Relaxed point defects in Sr3CdO4 (Pm-3m)

Each is one defect in a periodic cell, named by the atoms that it adds and removes. Nearby atoms may have rearranged, and its site needn't be the most stable one. Unless it was free, the lattice is the bulk crystal's, which may come from another functional.

One Sr vacancy (Cd8O32Sr23), relaxed in r2SCAN:
63
Lattice="10.1068 0 0 0 10.1068 0 0 0 10.1068" pbc="T T T"
Sr 7.454 2.527 0.021
Cd 10.039 5.298 0.003
Cd 10.039 9.862 0.003
Cd 5.037 5.083 0.133
Cd 5.037 10.077 0.133
O 10.038 5.223 2.085
O 10.038 9.938 2.085
O 1.461 2.527 2.224
Sr 2.357 0.077 2.445
Sr 2.357 4.976 2.445
Sr 7.646 0.057 2.488
O 2.91 2.527 2.463
O 7.489 2.527 2.465
Sr 7.646 4.996 2.488
O 2.476 7.58 2.48
Sr 5.009 7.58 2.542
O 7.532 7.58 2.497
Sr 10.062 7.58 2.537
Sr 5.16 2.527 2.576
O 5.021 5.06 2.738
O 5.021 10.1 2.738
Cd 4.996 0.017 4.948
Cd 10.081 0.098 4.916
Sr 2.369 2.527 4.942
Cd 4.996 5.037 4.948
Cd 10.081 4.955 4.916
O 2.146 0.018 4.987
O 7.92 0.006 5.017
O 5.028 2.527 5.021
Sr 7.688 2.527 4.951
O 2.146 5.036 4.987
O 7.92 5.048 5.017
Sr 2.459 7.58 4.988
O 5.013 7.58 5.011
Sr 7.575 7.58 5.002
O 10.077 7.58 5.046
O 10.082 2.527 5.318
O 5.02 0 7.134
O 5.02 5.054 7.134
Sr 2.519 0.002 7.537
Sr 7.525 0.007 7.538
Sr 5.038 2.527 7.469
Sr 7.525 5.046 7.538
Sr 2.519 5.051 7.537
O 2.482 7.58 7.542
Sr 5.021 7.58 7.498
Sr 10.071 7.58 7.533
O 2.485 2.527 7.585
O 7.581 2.527 7.607
Sr 10.081 2.527 7.598
O 7.556 7.58 7.553
O 10.079 0.063 8.026
O 10.079 4.99 8.026
O 10.073 7.58 10.033
O 2.845 0.013 10.06
O 7.237 0.009 10.068
Sr 2.659 2.527 10.089
O 5.066 2.527 10.073
O 2.845 5.041 10.06
O 7.237 5.044 10.068
Sr 2.553 7.58 10.088
O 5.023 7.58 10.074
Sr 7.484 7.58 10.1

N in place of one O atom (Cd8NO31Sr24, charge -1), relaxed in r2SCAN:
64
Lattice="10.1068 0 0 0 10.1068 0 0 0 10.1068" pbc="T T T"
Cd 0.363 0.001 0.005
N 2.784 0 0.001
O 0.001 2.455 0.002
Sr 2.54 2.576 0.002
O 5.072 2.912 0.001
Cd 0.002 5.056 0
O 2.352 5.054 0.001
O 7.731 5.053 0.002
O 5.071 7.194 0.001
O 0 7.645 0.004
Sr 7.588 7.587 -0.001
O 6.993 10.105 0
O 10.095 -0.001 2.283
O 10.103 5.054 2.446
Sr 0.011 2.523 2.51
O 2.541 2.537 2.544
Sr 5.054 2.545 2.546
O 7.576 2.514 2.517
Sr 2.508 5.052 2.533
Sr 7.604 5.051 2.525
Sr 0.008 7.585 2.512
O 2.537 7.568 2.538
Sr 5.049 7.562 2.549
O 7.573 7.589 2.52
Sr 7.581 10.106 2.497
Sr 2.539 -0.001 2.571
O 5.061 5.054 2.756
O 5.07 0 2.914
Cd 10.082 0 5.033
Sr 2.503 7.576 5.049
O 2.225 -0.001 5.054
Cd 5.129 0.001 5.055
O 7.795 0 5.052
O 10.096 2.448 5.053
Sr 2.502 2.53 5.057
Sr 7.604 2.533 5.05
O 5.06 2.672 5.054
O 2.235 5.054 5.054
Cd 5.072 5.053 5.056
O 7.844 5.053 5.054
Cd 10.098 5.054 5.052
O 5.059 7.435 5.055
Sr 7.602 7.575 5.055
O 10.095 7.655 5.055
O 5.067 0 7.196
O 5.06 5.054 7.357
Sr 2.532 10.105 7.538
Sr 7.584 -0.001 7.609
Sr 0.009 2.519 7.598
O 2.538 2.536 7.567
Sr 5.051 2.544 7.562
O 7.575 2.516 7.584
Sr 2.505 5.051 7.574
Sr 7.604 5.054 7.584
Sr 0.012 7.588 7.6
O 2.541 7.568 7.561
Sr 5.056 7.565 7.561
O 7.577 7.59 7.588
O 10.101 5.054 7.665
O 10.092 0 7.848
Sr 7.586 2.52 10.103
Cd 5.09 5.051 10.105
Sr 2.537 7.533 10.102
Cd 4.883 10.104 10.103

N in place of one O atom (Cd8NO31Sr24, charge +1), loosely relaxed in r2SCAN:
64
Lattice="10.1068 0 0 0 10.1068 0 0 0 10.1068" pbc="T T T"
O 5.147 2.259 0.001
O 0.09 2.525 0
Sr 7.633 2.482 0.001
Sr 2.76 2.799 0.002
Cd 5.182 5.12 0
Sr 2.535 7.526 0.003
Sr 7.534 7.479 0.002
O 10.081 7.574 0.006
O 5.023 7.745 0.003
Cd 9.858 9.713 0.03
O 7.638 10.016 0.007
Cd 5.294 10.073 0.001
O 5.071 5.045 2.167
O 0.029 4.993 2.341
O 5.009 10.093 2.365
Sr 0.089 2.463 2.467
Sr 5.119 2.515 2.525
O 7.656 2.475 2.523
O 2.614 2.565 2.543
Sr 7.623 5.004 2.522
Sr 2.544 5.073 2.546
Sr 5.054 7.584 2.532
O 7.591 7.555 2.527
O 2.513 7.657 2.502
Sr 2.52 0.061 2.571
Sr 10.104 7.483 2.586
Sr 7.55 10.076 2.576
O 10.092 10.028 2.951
Cd 10.101 0.01 5.02
O 0.056 2.803 5.048
O 2.793 0.026 5.058
Cd 5.036 0.027 5.059
Sr 7.611 2.517 5.056
Sr 2.613 2.595 5.055
O 5.106 2.597 5.052
Cd 0.014 4.967 5.094
Cd 5.095 5.038 5.061
O 7.35 5.018 5.055
O 2.836 5.082 5.054
O 0.018 7.12 5.056
O 5.05 7.45 5.057
Sr 7.55 7.527 5.057
Sr 2.559 7.574 5.059
O 7.241 10.079 5.055
O 10.085 10.025 7.08
O 2.628 2.588 7.549
Sr 10.101 7.506 7.528
Sr 7.564 10.078 7.535
Sr 2.493 0.084 7.557
Sr 0.094 2.445 7.638
Sr 5.12 2.511 7.581
O 7.658 2.477 7.587
Sr 7.618 5.008 7.588
Sr 2.55 5.081 7.567
Sr 5.05 7.591 7.581
O 7.589 7.559 7.587
O 2.51 7.672 7.614
O 0.03 5 7.729
O 5.005 10.095 7.749
O 5.072 5.048 7.939
N 0.948 1.278 10
O 7.702 4.993 10.105
Cd 0.01 5.1 10.103
O 2.392 5.185 10.105

N in place of one O atom (Cd8NO31Sr24, charge +3), loosely relaxed in r2SCAN:
64
Lattice="10.1068 0 0 0 10.1068 0 0 0 10.1068" pbc="T T T"
O 7.524 4.982 -0.001
Sr 2.506 7.458 0.018
Sr 7.483 7.486 0.032
O 4.945 8.03 0.028
O 10.068 7.512 0.067
O 7.57 10.039 0.08
Cd 9.739 9.639 0.476
O 0.025 4.94 2.167
O 5.075 5.043 2.246
O 2.558 2.451 2.409
Sr 0.028 2.472 2.486
Sr 5.085 2.528 2.502
O 7.605 2.47 2.483
Sr 2.539 5.022 2.494
Sr 7.598 5.004 2.512
O 2.53 7.599 2.509
O 7.576 7.558 2.547
Sr 0 7.431 2.644
Sr 5.052 7.546 2.566
O 0.01 10.021 2.603
Sr 2.534 10.081 2.675
Sr 7.549 10.072 2.657
O 5.049 10.098 3.004
Cd 0.009 10.087 4.912
O 0.041 2.544 4.962
Sr 7.656 2.547 5.036
Sr 2.546 2.588 4.994
O 5.101 2.937 5.009
O 2.214 5.082 5.021
Cd 5.137 5.067 5.033
O 2.282 0.029 5.078
Cd 5.171 0.009 5.103
O 7.847 0.004 5.136
Cd 0.009 5.046 5.055
O 7.907 5.058 5.052
O 5.062 7.199 5.08
O 0.016 7.61 5.133
Sr 2.51 7.571 5.08
Sr 7.627 7.56 5.098
O 5.129 0.038 7.212
Sr 0.083 2.671 7.436
Sr 2.608 0.095 7.469
O 2.637 2.614 7.485
Sr 5.129 2.597 7.529
Sr 7.668 0.028 7.605
O 7.65 2.538 7.571
Sr 2.58 5.111 7.555
Sr 7.621 5.069 7.595
Sr 0.024 7.612 7.627
Sr 5.08 7.602 7.586
O 7.603 7.622 7.632
O 2.549 7.697 7.634
O 0.051 5.111 7.897
O 5.106 5.098 7.857
O 0.135 0.248 8.088
N 0.846 0.78 9.298
O 0.126 1.99 9.853
Sr 2.58 2.639 10.01
O 5.04 2.091 10.065
Sr 7.643 2.478 10.08
Cd 5.093 5.013 10.102
O 2.712 5.062 10.082
Cd 10.016 5.198 10.097
Cd 5.293 10.104 10.104

N in place of one O atom (Cd8NO31Sr24, atomic moments summing to 0.7 μB), loosely relaxed in r2SCAN:
64
Lattice="10.1068 0 0 0 10.1068 0 0 0 10.1068" pbc="T T T"
N 2.841 -0.001 0.001
O -0.001 2.403 0.002
Sr 7.582 2.527 0.002
Sr 2.52 2.611 0.011
O 2.403 5.052 0
O 7.605 5.05 -0.001
Cd 10.089 5.06 0
O 5.044 7.263 0.002
Sr 7.581 7.574 0.001
O -0.001 7.683 0
Cd 0.168 10.104 0.004
O 10.1 5.052 2.345
O 10.096 10.103 2.278
O 2.53 2.536 2.536
Sr 5.051 2.542 2.545
O 7.572 2.518 2.524
Sr 10.104 2.519 2.511
Sr 2.511 5.057 2.535
Sr 7.595 5.053 2.52
Sr -0.001 7.587 2.509
O 2.536 7.598 2.509
Sr 5.055 7.559 2.548
O 7.574 7.587 2.521
Sr 7.578 10.105 2.518
Sr 2.519 0.013 2.624
O 5.052 5.051 2.737
O 5.051 10.103 2.872
Sr 2.508 7.571 5.048
Cd 10.072 10.105 5.045
Cd 5.155 0.001 5.055
O 10.097 2.355 5.055
Sr 2.507 2.534 5.057
Sr 7.598 2.525 5.057
O 5.052 2.696 5.053
O 2.167 5.053 5.054
Cd 5.088 5.051 5.054
O 7.906 5.052 5.052
Cd 10.095 5.053 5.052
O 5.052 7.405 5.054
Sr 7.597 7.579 5.053
O 10.097 7.747 5.052
O 2.289 10.105 5.054
O 7.696 10.105 5.051
O 5.052 0.001 7.241
O 5.054 5.052 7.371
Sr 2.516 10.087 7.485
Sr -0.001 2.514 7.599
O 2.536 2.503 7.597
Sr 5.055 2.547 7.559
O 7.575 2.515 7.588
Sr 2.511 5.043 7.571
Sr 7.597 5.049 7.585
O 2.529 7.564 7.569
Sr 5.049 7.561 7.561
O 7.571 7.585 7.585
Sr 10.103 7.585 7.594
Sr 7.583 10.104 7.584
O 10.1 5.049 7.765
O 10.096 10.103 7.84
O 5.043 2.836 10.105
Cd 5.131 5.05 10.105
Sr 2.523 7.494 10.094
Cd 4.999 10.103 10.101
O 7.091 10.103 10.105

N in place of one O atom (Cd8NO31Sr24, charge +2, atomic moments summing to 0.7 μB), loosely relaxed in r2SCAN:
64
Lattice="10.1068 0 0 0 10.1068 0 0 0 10.1068" pbc="T T T"
Sr 2.546 7.516 0.003
Sr 7.514 7.476 0
O 10.088 7.551 0.01
O 5.025 7.763 0.001
O 7.658 10.033 0.009
Cd 5.289 10.061 0
Cd 9.8 9.649 0.077
O 5.054 5.036 2.142
O 0.01 5.002 2.345
O 5.025 10.09 2.395
O 2.573 2.535 2.507
Sr 5.106 2.505 2.524
O 7.651 2.49 2.514
Sr 7.595 5.022 2.519
Sr 2.535 5.068 2.543
O 2.509 7.639 2.499
Sr 5.054 7.586 2.535
O 7.595 7.563 2.516
Sr 2.542 0.036 2.615
Sr 0.054 2.529 2.576
Sr 10.103 7.484 2.599
Sr 7.542 10.081 2.58
O 10.1 10.055 2.917
Sr 2.619 2.59 5.049
O 0.046 2.866 5.048
Cd 10.033 10.062 5.02
O 2.818 0.021 5.053
Cd 5.076 0.004 5.063
Sr 7.582 2.525 5.054
O 5.101 2.579 5.051
Cd 5.097 5.049 5.057
O 7.347 5.024 5.056
Cd 10.073 5.026 5.09
O 2.861 5.075 5.051
O 0.01 7.181 5.06
O 5.054 7.475 5.055
Sr 7.535 7.532 5.055
Sr 2.566 7.568 5.059
O 7.326 10.085 5.056
O -0.001 10.071 7.113
Sr 2.531 0.052 7.502
Sr 0.058 2.522 7.523
Sr 10.105 7.525 7.527
Sr 7.567 10.084 7.539
Sr 5.111 2.507 7.579
O 7.657 2.493 7.592
O 2.583 2.557 7.577
Sr 7.596 5.024 7.592
Sr 2.542 5.08 7.562
Sr 5.055 7.597 7.575
O 7.596 7.565 7.592
O 2.51 7.654 7.615
O 0.013 5.018 7.723
O 5.03 10.097 7.71
O 5.057 5.042 7.958
N 0.988 1.183 10.043
O 5.167 2.217 10.105
O 0.229 2.324 10.103
Sr 7.618 2.492 10.105
Sr 2.808 2.817 10.099
O 7.729 4.992 10.105
Cd 5.193 5.15 10.104
Cd 0.002 5.175 10.103
O 2.348 5.173 10.102
